Relaxed crystal structures

Sr2RuN2 (I4/mmm), relaxed in r2SCAN+rVV10:
{"group": "I4/mmm", "cell": {"a": 3.881, "c": 12.579}, "sites": [["Sr", "4e", 0, 0, 0.3577], ["Ru", "2a", 0, 0, 0], ["N", "4e", 0, 0, 0.1443]]}

Ca3AuN (Pm-3m), relaxed in r2SCAN+rVV10:
{"group": "Pm-3m", "cell": {"a": 4.785}, "sites": [["Ca", "3c", 0, 0.5, 0.5], ["Au", "1a", 0, 0, 0], ["N", "1b", 0.5, 0.5, 0.5]]}

Zr3N2 (R-3c), relaxed in r2SCAN+rVV10:
{"group": "R-3c", "cell": {"a": 5.634, "c": 15.68}, "sites": [["Zr", "18e", 0.3254, 0, 0.25], ["N", "12c", 0, 0, 0.1616]]}

Zr3N2 (Immm), relaxed in r2SCAN+rVV10:
{"group": "Immm", "cell": {"a": 3.27, "b": 4.503, "c": 9.883}, "sites": [["Zr", "2a", 0, 0, 0], ["Zr", "4i", 0, 0, 0.3198], ["N", "4j", 0.5, 0, 0.1632]]}

LaTh4N5 (I4/m), relaxed in r2SCAN+rVV10:
{"group": "I4/m", "cell": {"a": 8.184, "c": 5.178}, "sites": [["La", "2a", 0, 0, 0], ["Th", "8h", 0.201, 0.3989, 0], ["N", "2b", 0, 0, 0.5], ["N", "8h", 0.1025, 0.6885, 0]]}

ScHf4N5 (R-3m), relaxed in r2SCAN+rVV10:
{"group": "R-3m", "cell": {"a": 3.189, "c": 39.026}, "sites": [["Sc", "3a", 0, 0, 0], ["Hf", "6c", 0, 0, 0.2002], ["Hf", "6c", 0, 0, 0.3998], ["N", "3b", 0, 0, 0.5], ["N", "6c", 0, 0, 0.0998], ["N", "6c", 0, 0, 0.2996]]}

Zr2TiN2 (C2/m), relaxed in r2SCAN+rVV10:
{"group": "C2/m", "cell": {"a": 10.145, "b": 4.674, "c": 6.198, "beta": 114.14}, "sites": [["Zr", "4i", 0.0178, 0, 0.263], ["Zr", "4i", 0.3265, 0, 0.8968], ["Ti", "4i", 0.3526, 0, 0.3958], ["N", "4i", 0.1719, 0, 0.0892], ["N", "4i", 0.4939, 0, 0.7425]]}

Hf2ZrN2 (R-3m), relaxed in r2SCAN+rVV10:
{"group": "R-3m", "cell": {"a": 3.222, "c": 23.312}, "sites": [["Hf", "6c", 0, 0, 0.2209], ["Zr", "3a", 0, 0, 0], ["N", "6c", 0, 0, 0.3903]]}

Hf5ZrN4 (C2/m), relaxed in r2SCAN+rVV10:
{"group": "C2/m", "cell": {"a": 13.751, "b": 3.221, "c": 6.46, "beta": 103.78}, "sites": [["Hf", "2a", 0, 0, 0], ["Hf", "4i", 0.3294, 0, 0.175], ["Hf", "4i", 0.3351, 0, 0.6577], ["Zr", "2c", 0, 0, 0.5], ["N", "4i", 0.1681, 0, 0.582], ["N", "4i", 0.4963, 0, 0.2441]]}

HfTi5N4 (C2/m), relaxed in r2SCAN+rVV10:
{"group": "C2/m", "cell": {"a": 12.991, "b": 3.049, "c": 6.115, "beta": 104.79}, "sites": [["Hf", "2a", 0, 0, 0], ["Ti", "2c", 0, 0, 0.5], ["Ti", "4i", 0.3261, 0, 0.6764], ["Ti", "4i", 0.334, 0, 0.1513], ["N", "4i", 0.1717, 0, 0.0884], ["N", "4i", 0.4946, 0, 0.7356]]}

Ti3TaN (Pm-3m), relaxed in r2SCAN+rVV10:
{"group": "Pm-3m", "cell": {"a": 4.154}, "sites": [["Ti", "3c", 0, 0.5, 0.5], ["Ta", "1a", 0, 0, 0], ["N", "1b", 0.5, 0.5, 0.5]]}

Ti3N2 (Immm), relaxed in r2SCAN+rVV10:
{"group": "Immm", "cell": {"a": 3.012, "b": 4.123, "c": 9.073}, "sites": [["Ti", "2a", 0, 0, 0], ["Ti", "4i", 0, 0, 0.3175], ["N", "4j", 0.5, 0, 0.1631]]}
